Relaxed structures from a DFT study of B on Ge's site at the extrinsic stacking fault on (111) in Ge (Fd-3m)

They can include metastable forms, forms that only their symmetry keeps from distorting, and reference structures, such as a clean host or a free molecule. Many lattices were held, and may come from another functional. Learned potentials proposed many of the starting structures, and made any amorphous part.

A periodic cell with the fault and a point defect at one site (1 B and 167 Ge atoms), relaxed in r2SCAN:
168
Lattice="12.0491 -6.9566 0 0 13.9131 0 0 0 22.9983" pbc="T T T"
Ge 0.003 0.001 2.447
Ge 4.016 -0.002 2.435
Ge 8.03 0.001 2.447
Ge 2.009 3.478 2.435
Ge 6.026 3.478 2.436
Ge 4.017 6.953 2.446
Ge 6.025 -3.472 2.451
Ge 10.048 -3.482 2.451
Ge 10.035 3.474 2.451
Ge 0.006 6.952 2.451
Ge 8.028 6.953 2.451
Ge 2.008 10.44 2.451
Ge 4.017 2.318 3.244
Ge 8.034 -4.638 3.27
Ge 2.011 -1.151 3.282
Ge 6.022 -1.151 3.282
Ge 10.041 -1.16 3.268
Ge 0.011 2.316 3.281
Ge 8.023 2.316 3.283
Ge 2.016 5.789 3.281
Ge 6.019 5.789 3.281
Ge 10.041 5.797 3.268
Ge 0 9.274 3.27
Ge 4.017 9.274 3.268
Ge 8.033 -4.638 5.729
Ge 10.04 -1.16 5.725
Ge 2.015 -1.135 5.746
Ge 6.016 -1.135 5.747
Ge 0.027 2.312 5.746
Ge 4.017 2.318 5.69
Ge 8.006 2.312 5.748
Ge 2.027 5.777 5.746
Ge 6.007 5.778 5.746
Ge 10.042 5.798 5.725
Ge -0.001 9.274 5.729
Ge 4.016 9.273 5.725
Ge 10.051 -5.794 6.549
Ge 8.025 -2.313 6.549
Ge 10.031 1.162 6.549
Ge 2.01 8.105 6.549
Ge 6.023 8.106 6.548
Ge 0.007 11.6 6.549
Ge 2.048 1.181 6.618
Ge 5.985 1.181 6.619
Ge -0.001 4.638 6.556
Ge 4.017 4.592 6.617
Ge 8.034 4.638 6.557
Ge 4.016 11.592 6.556
Ge 10.082 -5.786 9.026
Ge 4.016 -2.316 9.035
Ge 8.002 -2.29 9.026
Ge 10 1.17 9.027
Ge 0.003 4.635 9.034
Ge 8.03 4.635 9.035
Ge 2.018 8.074 9.026
Ge 6.014 8.074 9.025
Ge 0.031 11.624 9.026
Ge 2.256 1.302 9.119
Ge 5.778 1.301 9.12
Ge 4.016 4.351 9.119
Ge 8.032 -4.639 9.833
Ge 10.036 -1.158 9.839
Ge 2.041 -1.082 9.831
Ge 5.992 -1.084 9.831
Ge 0.083 2.308 9.831
B 4.017 2.318 9.841
Ge 7.95 2.308 9.832
Ge 2.059 5.73 9.831
Ge 5.973 5.73 9.83
Ge 10.045 5.799 9.839
Ge 0 9.275 9.833
Ge 4.016 9.269 9.839
Ge 4.018 2.318 11.989
Ge 8.033 -4.638 12.287
Ge 2.022 -1.156 12.281
Ge 6.012 -1.156 12.281
Ge 10.035 -1.156 12.29
Ge 0.011 2.328 12.281
Ge 8.024 2.328 12.282
Ge 2.005 5.782 12.281
Ge 6.029 5.783 12.281
Ge 10.048 5.801 12.29
Ge 0 9.274 12.287
Ge 4.016 9.267 12.29
Ge 6.022 -3.476 13.107
Ge 10.045 -3.479 13.107
Ge 0.01 0.005 13.104
Ge 8.024 0.005 13.105
Ge 4.017 0.061 13.052
Ge 2.064 3.446 13.051
Ge 5.972 3.447 13.052
Ge 10.038 3.479 13.108
Ge 4.017 6.944 13.104
Ge 0.002 6.952 13.107
Ge 8.031 6.954 13.107
Ge 2.01 10.437 13.107
Ge 4.017 0.022 15.544
Ge 2.03 3.466 15.544
Ge 6.007 3.466 15.545
Ge 6.025 -3.476 15.585
Ge 10.044 -3.48 15.586
Ge 0.001 -0.001 15.581
Ge 8.034 -0.001 15.582
Ge 10.04 3.477 15.586
Ge 0.003 6.954 15.586
Ge 4.017 6.956 15.581
Ge 8.031 6.955 15.585
Ge 2.009 10.437 15.586
Ge 8.033 -4.638 16.415
Ge 2.018 -1.151 16.398
Ge 6.016 -1.151 16.399
Ge 10.042 -1.16 16.413
Ge 0.014 2.322 16.398
Ge 4.018 2.318 16.418
Ge 8.022 2.321 16.399
Ge 2.012 5.783 16.398
Ge 6.023 5.784 16.398
Ge 10.042 5.797 16.413
Ge 0.001 9.274 16.415
Ge 4.017 9.274 16.413
Ge 8.034 -4.638 18.873
Ge 2.013 -1.158 18.862
Ge 6.021 -1.158 18.862
Ge 10.041 -1.159 18.871
Ge 0.006 2.321 18.861
Ge 4.018 2.318 18.874
Ge 8.03 2.321 18.863
Ge 2.01 5.791 18.861
Ge 6.026 5.792 18.862
Ge 10.043 5.797 18.871
Ge 0.001 9.275 18.873
Ge 4.018 9.274 18.87
Ge 10.046 -5.796 19.694
Ge 4.017 -2.32 19.693
Ge 8.031 -2.317 19.694
Ge 2.009 1.159 19.694
Ge 6.026 1.159 19.695
Ge 10.039 1.16 19.695
Ge 0.001 4.637 19.692
Ge 4.018 4.637 19.694
Ge 8.035 4.637 19.693
Ge 2.01 8.112 19.694
Ge 6.026 8.112 19.694
Ge 0.004 11.596 19.694
Ge 10.043 -5.797 22.157
Ge 8.033 -2.319 22.157
Ge 2.009 1.158 22.153
Ge 6.026 1.158 22.154
Ge 10.041 1.159 22.158
Ge 0 4.638 22.152
Ge 4.018 4.637 22.154
Ge 8.035 4.638 22.153
Ge 2.009 8.114 22.157
Ge 6.025 8.115 22.157
Ge 0.001 11.594 22.157
Ge 4.017 11.592 22.152
Ge 6.025 -3.477 22.985
Ge 10.044 -3.479 22.985
Ge 0.002 0 22.984
Ge 4.017 -0.004 22.976
Ge 8.033 0 22.985
Ge 2.007 3.479 22.975
Ge 6.028 3.479 22.977
Ge 10.04 3.477 22.986
Ge 0.002 6.955 22.985
Ge 4.018 6.955 22.984
Ge 8.033 6.955 22.985
Ge 2.009 10.435 22.985

A periodic cell with the fault and a point defect at one site (1 B and 167 Ge atoms), relaxed in r2SCAN:
168
Lattice="12.0491 -6.9566 0 0 13.9131 0 0 0 22.9983" pbc="T T T"
Ge 10.05 -3.484 0.001
Ge 6.016 3.473 0.001
Ge 2.009 10.444 0.001
Ge 6.028 -3.48 2.442
Ge 8.036 -0.003 2.441
Ge 10.039 3.477 2.441
Ge 0.002 6.959 2.442
Ge 4.016 6.959 2.441
Ge 8.031 6.953 2.442
Ge 10.059 -3.489 2.467
Ge 0.005 0.002 2.451
Ge 4.013 0.002 2.451
Ge 2.009 3.473 2.451
Ge 6.008 3.467 2.467
Ge 2.009 10.455 2.467
Ge 8.036 -4.641 3.268
Ge 6.025 -1.16 3.264
Ge 10.045 -1.162 3.267
Ge 2.009 -1.136 3.31
Ge 0.021 2.306 3.31
Ge 3.996 2.306 3.31
Ge 8.031 2.316 3.267
Ge 2.009 5.796 3.265
Ge 6.022 5.795 3.268
Ge 10.042 5.796 3.265
Ge 0 9.279 3.268
Ge 4.017 9.278 3.268
Ge 8.039 -4.642 5.724
Ge 6.022 -1.158 5.721
Ge 10.048 -1.163 5.724
Ge 8.028 2.314 5.724
Ge 2.009 5.792 5.721
Ge 6.019 5.793 5.724
Ge 10.045 5.798 5.721
Ge 0.001 9.282 5.724
Ge 4.018 9.281 5.724
Ge 2.009 -1.099 5.78
Ge 0.053 2.288 5.78
Ge 3.965 2.288 5.78
Ge 8.033 -2.319 6.542
Ge 10.042 1.159 6.544
Ge 8.034 4.637 6.542
Ge 2.009 8.115 6.542
Ge 6.025 8.115 6.544
Ge 10.052 -5.796 6.551
Ge 4.01 -2.311 6.55
Ge 6.015 1.161 6.55
Ge 0.004 4.627 6.55
Ge 4.013 4.626 6.551
Ge 0.008 11.602 6.551
Ge 2.009 1.159 6.846
Ge 10.126 -5.791 9.027
Ge 8.04 -2.323 9.021
Ge 3.969 -2.25 9.027
B 2.009 1.159 9.023
Ge 5.941 1.166 9.027
Ge 10.042 1.159 9.021
Ge 0.037 4.56 9.027
Ge 3.981 4.56 9.027
Ge 8.027 4.633 9.021
Ge 2.009 8.123 9.021
Ge 6.025 8.115 9.022
Ge 0.049 11.664 9.027
Ge 2.009 -0.872 9.743
Ge 0.25 2.175 9.743
Ge 3.768 2.174 9.743
Ge 8.076 -4.653 9.83
Ge 6.024 -1.159 9.829
Ge 10.076 -1.189 9.83
Ge 7.992 2.303 9.83
Ge 2.009 5.795 9.829
Ge 5.991 5.768 9.831
Ge 10.043 5.798 9.829
Ge 0.009 9.319 9.83
Ge 4.01 9.319 9.83
Ge 2.008 -1.121 12.213
Ge 0.034 2.299 12.214
Ge 3.983 2.299 12.214
Ge 8.04 -4.64 12.282
Ge 6.017 -1.155 12.282
Ge 10.046 -1.165 12.282
Ge 8.027 2.316 12.282
Ge 2.009 5.787 12.282
Ge 6.02 5.792 12.282
Ge 10.05 5.801 12.283
Ge 0.002 9.282 12.282
Ge 4.015 9.282 12.282
Ge 6.03 -3.475 13.105
Ge 10.073 -3.497 13.072
Ge 0.012 0.006 13.109
Ge 4.005 0.006 13.109
Ge 8.033 -0.006 13.106
Ge 2.009 3.464 13.109
Ge 5.994 3.46 13.072
Ge 10.037 3.481 13.106
Ge 0.006 6.958 13.105
Ge 4.012 6.958 13.106
Ge 8.034 6.951 13.106
Ge 2.009 10.471 13.072
Ge 6.029 -3.479 15.585
Ge 10.055 -3.487 15.562
Ge 0 0 15.587
Ge 4.016 0 15.586
Ge 8.035 -0.004 15.585
Ge 2.008 3.478 15.587
Ge 6.011 3.47 15.561
Ge 10.037 3.477 15.585
Ge 0.002 6.96 15.585
Ge 4.015 6.96 15.585
Ge 8.031 6.953 15.585
Ge 2.008 10.45 15.562
Ge 8.042 -4.638 16.405
Ge 2.008 -1.156 16.418
Ge 6.025 -1.16 16.417
Ge 10.045 -1.168 16.405
Ge 0.004 2.316 16.418
Ge 4.013 2.316 16.418
Ge 8.024 2.319 16.405
Ge 2.008 5.798 16.417
Ge 6.021 5.789 16.405
Ge 10.04 5.796 16.417
Ge 0.005 9.282 16.405
Ge 4.012 9.282 16.405
Ge 8.037 -4.638 18.867
Ge 2.008 -1.16 18.875
Ge 6.027 -1.162 18.877
Ge 10.043 -1.164 18.867
Ge 0 2.318 18.876
Ge 4.016 2.318 18.875
Ge 8.028 2.319 18.867
Ge 2.008 5.8 18.878
Ge 6.023 5.792 18.867
Ge 10.038 5.795 18.878
Ge 0.003 9.279 18.867
Ge 4.014 9.279 18.867
Ge 10.042 -5.798 19.701
Ge 4.016 -2.318 19.701
Ge 8.038 -2.322 19.701
Ge 2.008 1.159 19.7
Ge 6.024 1.158 19.701
Ge 10.041 1.159 19.686
Ge 0.001 4.637 19.701
Ge 4.016 4.637 19.701
Ge 8.028 4.634 19.701
Ge 2.008 8.121 19.701
Ge 6.025 8.115 19.686
Ge 0 11.595 19.701
Ge 10.042 1.159 22.148
Ge 6.025 8.115 22.148
Ge 10.042 -5.799 22.161
Ge 4.017 -2.318 22.161
Ge 8.041 -2.324 22.164
Ge 2.009 1.159 22.159
Ge 6.024 1.158 22.161
Ge 0.002 4.637 22.162
Ge 4.015 4.636 22.161
Ge 8.025 4.632 22.164
Ge 2.009 8.124 22.164
Ge 0 11.595 22.161
Ge 6.027 -3.48 22.981
Ge 0.002 0 22.989
Ge 4.015 0 22.989
Ge 8.036 -0.002 22.98
Ge 2.009 3.476 22.989
Ge 10.039 3.476 22.98
Ge 0 6.958 22.981
Ge 4.017 6.958 22.98
Ge 8.031 6.955 22.98

A periodic cell with the fault and a point defect at one site (1 B and 167 Ge atoms), relaxed in r2SCAN:
168
Lattice="12.0491 -6.9566 0 0 13.9131 0 0 0 22.9983" pbc="T T T"
Ge 10.056 -3.487 0.013
Ge 6.01 3.47 0.013
Ge 2.008 10.452 0.013
Ge 6.029 -3.476 2.448
Ge 0.012 0.007 2.448
Ge 4.004 0.007 2.449
Ge 8.033 -0.004 2.448
Ge 2.009 3.465 2.448
Ge 10.037 3.48 2.448
Ge 0.004 6.959 2.448
Ge 4.013 6.959 2.448
Ge 8.033 6.952 2.448
Ge 10.073 -3.497 2.482
Ge 5.994 3.46 2.482
Ge 2.008 10.472 2.482
Ge 8.04 -4.639 3.268
Ge 6.017 -1.155 3.266
Ge 10.046 -1.164 3.268
Ge 2.008 -1.121 3.339
Ge 0.034 2.3 3.339
Ge 3.983 2.3 3.339
Ge 8.026 2.317 3.268
Ge 2.009 5.789 3.266
Ge 6.02 5.792 3.268
Ge 10.048 5.801 3.266
Ge 0.002 9.282 3.268
Ge 4.015 9.282 3.268
Ge 8.075 -4.653 5.723
Ge 6.023 -1.159 5.724
Ge 10.075 -1.188 5.723
Ge 7.991 2.304 5.724
Ge 2.009 5.796 5.724
Ge 5.991 5.768 5.724
Ge 10.043 5.798 5.724
Ge 0.008 9.319 5.723
Ge 4.009 9.319 5.723
Ge 2.009 -0.872 5.814
Ge 0.249 2.176 5.813
Ge 3.768 2.175 5.814
Ge 10.126 -5.79 6.527
Ge 8.04 -2.322 6.534
Ge 3.969 -2.249 6.528
B 2.008 1.16 6.534
Ge 5.94 1.166 6.528
Ge 10.041 1.159 6.532
Ge 0.037 4.562 6.527
Ge 3.981 4.561 6.528
Ge 8.027 4.634 6.534
Ge 2.009 8.123 6.533
Ge 6.025 8.116 6.533
Ge 0.048 11.664 6.527
Ge 2.009 1.159 8.71
Ge 10.052 -5.795 9.004
Ge 4.009 -2.311 9.004
Ge 8.033 -2.319 9.012
Ge 6.014 1.161 9.005
Ge 10.042 1.159 9.01
Ge 0.004 4.627 9.004
Ge 4.014 4.627 9.004
Ge 8.034 4.638 9.012
Ge 2.009 8.115 9.012
Ge 6.025 8.116 9.01
Ge 0.008 11.602 9.004
Ge 8.039 -4.642 9.83
Ge 6.021 -1.158 9.832
Ge 10.048 -1.162 9.83
Ge 2.009 -1.1 9.776
Ge 0.053 2.288 9.776
Ge 3.965 2.288 9.776
Ge 8.028 2.315 9.83
Ge 2.009 5.792 9.832
Ge 6.019 5.794 9.83
Ge 10.045 5.799 9.832
Ge 0 9.281 9.83
Ge 4.018 9.281 9.83
Ge 2.009 -1.136 12.242
Ge 0.022 2.306 12.242
Ge 3.996 2.306 12.243
Ge 8.037 -4.641 12.282
Ge 6.025 -1.159 12.284
Ge 10.045 -1.161 12.282
Ge 8.031 2.316 12.282
Ge 2.009 5.795 12.283
Ge 6.022 5.795 12.282
Ge 10.043 5.797 12.284
Ge 0.001 9.279 12.282
Ge 4.018 9.278 12.282
Ge 6.029 -3.478 13.111
Ge 10.06 -3.489 13.088
Ge 0.004 0.001 13.106
Ge 4.014 0.001 13.106
Ge 8.035 -0.004 13.111
Ge 2.009 3.473 13.106
Ge 6.008 3.467 13.087
Ge 10.039 3.478 13.111
Ge 0.003 6.958 13.111
Ge 4.015 6.958 13.111
Ge 8.033 6.953 13.111
Ge 2.009 10.454 13.088
Ge 6.027 -3.479 15.591
Ge 10.049 -3.483 15.574
Ge 0.001 -0.001 15.588
Ge 4.017 -0.001 15.588
Ge 8.035 -0.002 15.591
Ge 2.009 3.477 15.588
Ge 6.018 3.473 15.574
Ge 10.04 3.477 15.591
Ge 0.002 6.958 15.59
Ge 4.016 6.957 15.591
Ge 8.032 6.954 15.591
Ge 2.009 10.443 15.574
Ge 8.039 -4.638 16.414
Ge 2.009 -1.158 16.419
Ge 6.026 -1.161 16.422
Ge 10.044 -1.165 16.414
Ge 0.002 2.317 16.419
Ge 4.016 2.317 16.419
Ge 8.028 2.319 16.414
Ge 2.009 5.797 16.422
Ge 6.023 5.791 16.414
Ge 10.041 5.796 16.422
Ge 0.004 9.279 16.414
Ge 4.014 9.279 16.414
Ge 8.036 -4.638 18.874
Ge 2.009 -1.16 18.878
Ge 6.028 -1.162 18.884
Ge 10.043 -1.163 18.874
Ge 0 2.318 18.878
Ge 4.017 2.318 18.878
Ge 8.03 2.319 18.874
Ge 2.009 5.8 18.884
Ge 6.024 5.794 18.875
Ge 10.039 5.795 18.884
Ge 0.002 9.277 18.874
Ge 4.015 9.277 18.875
Ge 10.042 -5.798 19.705
Ge 4.017 -2.319 19.705
Ge 8.039 -2.323 19.71
Ge 2.009 1.159 19.702
Ge 6.025 1.159 19.705
Ge 10.041 1.159 19.695
Ge 0 4.637 19.705
Ge 4.017 4.637 19.705
Ge 8.028 4.634 19.71
Ge 2.009 8.122 19.71
Ge 6.025 8.115 19.695
Ge 0.001 11.594 19.705
Ge 10.042 -5.799 22.165
Ge 4.017 -2.317 22.166
Ge 8.045 -2.326 22.174
Ge 2.008 1.159 22.16
Ge 6.024 1.158 22.166
Ge 10.041 1.159 22.157
Ge 0.002 4.637 22.165
Ge 4.015 4.637 22.166
Ge 8.021 4.631 22.174
Ge 2.009 8.129 22.174
Ge 6.025 8.116 22.157
Ge -0.001 11.596 22.165
Ge 6.028 -3.479 22.987
Ge 0.001 0 22.989
Ge 4.016 0.001 22.99
Ge 8.035 -0.002 22.987
Ge 2.009 3.477 22.989
Ge 10.038 3.477 22.987
Ge 0.001 6.959 22.987
Ge 4.016 6.959 22.987
Ge 8.031 6.954 22.987

A periodic cell with the fault and a point defect at one site (1 B and 167 Ge atoms), relaxed in r2SCAN:
168
Lattice="12.0491 -6.9566 0 0 13.9131 0 0 0 22.9983" pbc="T T T"
Ge 4.017 0.025 0.032
Ge 2.029 3.466 0.032
Ge 6.004 3.466 0.032
Ge 6.025 -3.474 2.448
Ge 10.044 -3.48 2.447
Ge 0.01 0.006 2.448
Ge 8.023 0.006 2.446
Ge 10.038 3.477 2.447
Ge 4.016 6.946 2.447
Ge 0.003 6.955 2.447
Ge 8.03 6.954 2.447
Ge 2.009 10.439 2.447
Ge 4.016 0.065 2.504
Ge 2.063 3.447 2.503
Ge 5.969 3.447 2.503
Ge 8.033 -4.638 3.265
Ge 2.022 -1.154 3.269
Ge 6.011 -1.154 3.268
Ge 10.035 -1.156 3.257
Ge 0.011 2.328 3.269
Ge 8.022 2.328 3.268
Ge 2.006 5.783 3.268
Ge 6.027 5.783 3.269
Ge 10.047 5.8 3.257
Ge 0 9.276 3.264
Ge 4.016 9.269 3.258
Ge 4.016 2.32 3.566
Ge 8.033 -4.638 5.722
Ge 10.036 -1.157 5.713
Ge 2.041 -1.082 5.723
Ge 5.993 -1.081 5.722
Ge 0.083 2.308 5.723
B 4.015 2.32 5.716
Ge 7.949 2.308 5.722
Ge 2.06 5.731 5.722
Ge 5.974 5.731 5.723
Ge 10.046 5.8 5.714
Ge 0 9.275 5.721
Ge 4.017 9.27 5.714
Ge 2.255 1.302 6.437
Ge 5.777 1.303 6.436
Ge 4.017 4.353 6.437
Ge 10.082 -5.786 6.529
Ge 4.017 -2.315 6.52
Ge 8.002 -2.289 6.529
Ge 10 1.171 6.528
Ge 0.003 4.636 6.519
Ge 8.03 4.636 6.52
Ge 2.019 8.075 6.529
Ge 6.014 8.075 6.529
Ge 0.031 11.624 6.529
Ge 2.048 1.182 8.938
Ge 5.986 1.182 8.937
Ge 4.017 4.592 8.937
Ge 10.051 -5.794 9.007
Ge 4.017 -2.32 8.999
Ge 8.026 -2.312 9.006
Ge 10.032 1.162 9.005
Ge 0 4.638 8.998
Ge 8.034 4.638 8.999
Ge 2.011 8.106 9.006
Ge 6.023 8.106 9.007
Ge 0.008 11.601 9.006
Ge 8.033 -4.638 9.825
Ge 10.041 -1.159 9.829
Ge 2.016 -1.134 9.808
Ge 6.018 -1.133 9.807
Ge 0.027 2.312 9.807
Ge 8.007 2.312 9.807
Ge 2.028 5.778 9.807
Ge 6.006 5.778 9.808
Ge 10.042 5.797 9.829
Ge 0 9.275 9.824
Ge 4.017 9.275 9.829
Ge 4.017 2.319 9.864
Ge 8.034 -4.638 12.279
Ge 10.043 -1.16 12.282
Ge 2.011 -1.149 12.268
Ge 6.023 -1.148 12.268
Ge 0.012 2.315 12.268
Ge 4.017 2.318 12.305
Ge 8.023 2.314 12.268
Ge 2.018 5.789 12.268
Ge 6.017 5.79 12.268
Ge 10.041 5.796 12.282
Ge 0.001 9.275 12.278
Ge 4.017 9.276 12.283
Ge 6.026 -3.47 13.101
Ge 10.049 -3.483 13.101
Ge 0.001 0 13.11
Ge 4.017 -0.001 13.118
Ge 8.033 0 13.11
Ge 2.009 3.478 13.118
Ge 6.026 3.478 13.118
Ge 10.035 3.473 13.101
Ge 0.009 6.952 13.1
Ge 4.017 6.956 13.111
Ge 8.026 6.953 13.102
Ge 2.008 10.443 13.101
Ge 6.026 -3.474 15.585
Ge 10.045 -3.482 15.584
Ge 4.017 -0.003 15.596
Ge 8.035 -0.001 15.593
Ge 2.007 3.479 15.596
Ge 6.027 3.479 15.595
Ge 10.038 3.475 15.584
Ge 0.005 6.955 15.584
Ge 4.017 6.958 15.594
Ge 8.03 6.955 15.585
Ge 2.008 10.439 15.585
Ge -0.001 13.912 15.593
Ge 8.034 -4.638 16.414
Ge 2.008 -1.159 16.425
Ge 6.026 -1.159 16.425
Ge 10.047 -1.163 16.419
Ge 0.001 2.317 16.425
Ge 4.017 2.318 16.422
Ge 8.033 2.318 16.424
Ge 2.01 5.797 16.424
Ge 6.025 5.797 16.425
Ge 10.037 5.794 16.42
Ge 0.001 9.275 16.413
Ge 4.017 9.281 16.42
Ge 8.033 -4.638 18.874
Ge 2.008 -1.158 18.884
Ge 6.026 -1.158 18.884
Ge 10.049 -1.164 18.883
Ge 0.001 2.317 18.884
Ge 4.017 2.319 18.88
Ge 8.032 2.317 18.884
Ge 2.01 5.797 18.884
Ge 6.024 5.797 18.884
Ge 10.034 5.792 18.883
Ge 0.001 9.275 18.874
Ge 4.017 9.285 18.883
Ge 4.017 -2.309 19.721
Ge 8.036 -2.32 19.702
Ge 2.01 1.16 19.71
Ge 6.023 1.16 19.709
Ge 10.043 1.157 19.702
Ge 0.009 4.633 19.72
Ge 4.017 4.636 19.709
Ge 8.025 4.633 19.72
Ge 12.047 4.637 19.703
Ge 2.01 8.118 19.702
Ge 6.025 8.118 19.703
Ge 10.04 8.114 19.703
Ge 4.017 -2.298 22.187
Ge 8.036 -2.318 22.162
Ge 2.012 1.162 22.17
Ge 6.02 1.162 22.169
Ge 10.042 1.157 22.161
Ge 0.017 4.628 22.186
Ge 4.016 4.633 22.169
Ge 8.016 4.628 22.187
Ge 12.047 4.638 22.162
Ge 2.011 8.118 22.162
Ge 6.023 8.118 22.162
Ge 10.04 8.113 22.162
Ge 6.026 -3.475 22.988
Ge 10.043 -3.48 22.988
Ge 0.002 0.001 22.987
Ge 8.031 0.001 22.986
Ge 10.039 3.476 22.988
Ge 0.003 6.956 22.987
Ge 4.017 6.955 22.987
Ge 8.03 6.956 22.988
Ge 2.008 10.438 22.988

A periodic cell with the fault and a point defect at one site (1 B and 167 Ge atoms), relaxed in r2SCAN:
168
Lattice="12.0491 -6.9566 0 0 13.9131 0 0 0 22.9983" pbc="T T T"
Ge 0.001 0 0.284
Ge 6.021 -3.476 2.441
Ge 10.092 -3.545 2.446
B 0 0.001 2.435
Ge 3.934 -0.011 2.446
Ge 8.033 0 2.441
Ge 1.958 3.412 2.446
Ge 6.03 3.481 2.441
Ge 10.074 3.555 2.446
Ge 8.116 6.945 2.447
Ge 0.001 6.951 2.441
Ge 4.017 6.956 2.441
Ge 1.977 10.512 2.446
Ge 8.038 -4.641 3.242
Ge 10.05 -1.201 3.247
Ge 5.985 -1.146 3.247
Ge 1.762 -1.017 3.154
Ge 0.001 2.035 3.154
Ge 4.012 2.316 3.242
Ge 8.065 2.346 3.247
Ge 2.001 5.756 3.247
Ge 6.065 5.811 3.247
Ge 10.288 5.939 3.154
Ge 0.001 9.281 3.242
Ge 3.985 9.303 3.247
Ge 1.975 -1.14 5.63
Ge 0.001 2.28 5.631
Ge 10.075 5.817 5.631
Ge 8.042 -4.643 5.701
Ge 6.019 -1.158 5.702
Ge 10.043 -1.166 5.702
Ge 4.009 2.314 5.7
Ge 8.038 2.323 5.702
Ge 2.007 5.791 5.702
Ge 6.031 5.798 5.702
Ge 0.001 9.285 5.701
Ge 4.013 9.28 5.702
Ge 10.054 -5.804 6.527
Ge 3.986 -2.301 6.492
Ge 8.03 -2.323 6.526
Ge 1.997 1.152 6.527
Ge 6.024 1.164 6.526
Ge 10.047 1.158 6.526
Ge 0.001 4.601 6.492
Ge 4.021 4.634 6.526
Ge 8.065 4.656 6.492
Ge 2.004 8.114 6.526
Ge 6.026 8.121 6.526
Ge 0.001 11.608 6.527
Ge 10.043 -5.798 9.005
Ge 4.004 -2.311 8.982
Ge 8.031 -2.319 9.006
Ge 2.008 1.159 9.005
Ge 6.027 1.162 9.006
Ge 10.043 1.157 9.006
Ge 0.001 4.622 8.982
Ge 4.02 4.638 9.006
Ge 8.047 4.645 8.982
Ge 2.008 8.113 9.006
Ge 6.024 8.118 9.006
Ge 0.001 11.595 9.005
Ge 8.034 -4.638 9.834
Ge 2.006 -1.158 9.837
Ge 6.017 -1.161 9.827
Ge 10.047 -1.166 9.827
Ge 0.001 2.315 9.837
Ge 4.016 2.318 9.834
Ge 8.037 2.326 9.827
Ge 2.004 5.79 9.827
Ge 6.033 5.795 9.827
Ge 10.045 5.799 9.837
Ge 0.001 9.276 9.834
Ge 4.014 9.283 9.827
Ge 8.035 -4.639 12.289
Ge 2.009 -1.16 12.29
Ge 6.022 -1.162 12.285
Ge 10.046 -1.162 12.284
Ge 0.001 2.318 12.29
Ge 4.016 2.318 12.289
Ge 8.033 2.323 12.285
Ge 2.005 5.795 12.284
Ge 6.029 5.794 12.284
Ge 10.042 5.797 12.291
Ge 0.001 9.277 12.289
Ge 4.018 9.279 12.284
Ge 6.028 -3.48 13.121
Ge 10.042 -3.479 13.12
Ge 0.001 0 13.119
Ge 4.017 0 13.12
Ge 8.034 0 13.107
Ge 2.009 3.478 13.12
Ge 6.023 3.476 13.121
Ge 10.042 3.478 13.121
Ge 0.001 6.959 13.121
Ge 4.017 6.956 13.107
Ge 8.034 6.956 13.121
Ge 2.009 10.435 13.12
Ge 6.032 -3.482 15.604
Ge 10.043 -3.479 15.602
Ge 0.001 0 15.599
Ge 4.016 -0.001 15.601
Ge 8.034 0 15.591
Ge 2.007 3.477 15.601
Ge 6.019 3.474 15.604
Ge 10.041 3.48 15.602
Ge 0.001 6.964 15.604
Ge 4.017 6.956 15.59
Ge 8.035 6.955 15.602
Ge 2.009 10.436 15.601
Ge 8.042 -4.643 16.443
Ge 2.007 -1.159 16.433
Ge 6.027 -1.16 16.426
Ge 10.042 -1.158 16.426
Ge 0.001 2.316 16.433
Ge 4.009 2.314 16.443
Ge 8.032 2.317 16.426
Ge 2.009 5.798 16.426
Ge 6.024 5.796 16.426
Ge 10.044 5.798 16.433
Ge 0.001 9.284 16.443
Ge 4.018 9.274 16.426
Ge 8.05 -4.648 18.909
Ge 2.005 -1.157 18.893
Ge 6.026 -1.162 18.885
Ge 10.043 -1.158 18.885
Ge 0.001 2.314 18.893
Ge 4 2.309 18.909
Ge 8.031 2.319 18.885
Ge 2.007 5.798 18.885
Ge 6.025 5.795 18.885
Ge 10.046 5.799 18.893
Ge 0.001 9.295 18.909
Ge 4.019 9.276 18.884
Ge 4.015 -2.318 19.709
Ge 8.036 -2.32 19.709
Ge 6.023 1.158 19.709
Ge 10.042 1.161 19.709
Ge 0.001 4.636 19.709
Ge 4.015 4.636 19.709
Ge 8.035 4.638 19.709
Ge 2.009 8.118 19.709
Ge 6.027 8.114 19.709
Ge 10.062 -5.809 19.752
Ge 1.988 1.147 19.752
Ge 0.001 11.618 19.752
Ge 10.095 -5.828 22.223
Ge 4.008 -2.314 22.168
Ge 8.036 -2.322 22.167
Ge 1.955 1.128 22.223
Ge 6.022 1.158 22.167
Ge 10.043 1.163 22.167
Ge 0 4.627 22.168
Ge 4.014 4.635 22.167
Ge 8.042 4.643 22.168
Ge 2.008 8.12 22.167
Ge 6.029 8.115 22.167
Ge 0.001 11.656 22.223
Ge 6.02 -3.476 22.981
Ge 10.039 -3.492 22.99
Ge 4.007 0.009 22.989
Ge 8.033 0 22.983
Ge 2.012 3.465 22.99
Ge 6.031 3.481 22.981
Ge 10.054 3.482 22.989
Ge 0.001 6.95 22.981
Ge 4.017 6.956 22.983
Ge 8.043 6.965 22.99
Ge 1.996 10.439 22.989
